Relaxed crystal structures

CsHgF4 (C2/c), relaxed in r2SCAN+rVV10:
{"group": "C2/c", "cell": {"a": 13.345, "b": 5.431, "c": 6.614, "beta": 106.97}, "sites": [["Cs", "4e", 0, 0.1879, 0.25], ["Hg", "4c", 0.25, 0.25, 0], ["F", "8f", 0.0953, 0.3396, 0.9082], ["F", "8f", 0.2038, 0.057, 0.6394]]}

LiAlF4 (P21/c), relaxed in r2SCAN+rVV10:
{"group": "P2_1/c", "cell": {"a": 5.319, "b": 4.46, "c": 5.241, "beta": 113.23}, "sites": [["Al", "2a", 0, 0, 0], ["Li", "2d", 0.5, 0, 0.5], ["F", "4e", 0.8707, 0.2762, 0.1791], ["F", "4e", 0.319, 0.179, 0.1272]]}

MgBeF4 (Cmcm), relaxed in r2SCAN+rVV10:
{"group": "Cmcm", "cell": {"a": 5.251, "b": 7.614, "c": 6.181}, "sites": [["Mg", "4a", 0, 0, 0], ["Be", "4c", 0, 0.3583, 0.25], ["F", "8f", 0, 0.2495, 0.0446], ["F", "8g", 0.2511, 0.4762, 0.25]]}

LiBF4 (Cmcm), relaxed in r2SCAN+rVV10:
{"group": "Cmcm", "cell": {"a": 5.097, "b": 7.528, "c": 6.054}, "sites": [["Li", "4a", 0, 0, 0], ["B", "4c", 0, 0.3559, 0.25], ["F", "8f", 0, 0.252, 0.0611], ["F", "8g", 0.2265, 0.4655, 0.25]]}

BeFeF4 (Cmcm), relaxed in r2SCAN+rVV10:
{"group": "Cmcm", "cell": {"a": 5.329, "b": 7.678, "c": 6.579}, "sites": [["Fe", "4a", 0, 0, 0], ["Be", "4c", 0, 0.3597, 0.25], ["F", "8f", 0, 0.2499, 0.0545], ["F", "8g", 0.2452, 0.4727, 0.25]]}

BeVF4 (Cmcm), relaxed in r2SCAN+rVV10:
{"group": "Cmcm", "cell": {"a": 5.372, "b": 7.774, "c": 6.383}, "sites": [["V", "4a", 0, 0, 0], ["Be", "4c", 0, 0.3626, 0.25], ["F", "8f", 0, 0.2592, 0.0489], ["F", "8g", 0.2438, 0.4793, 0.25]]}
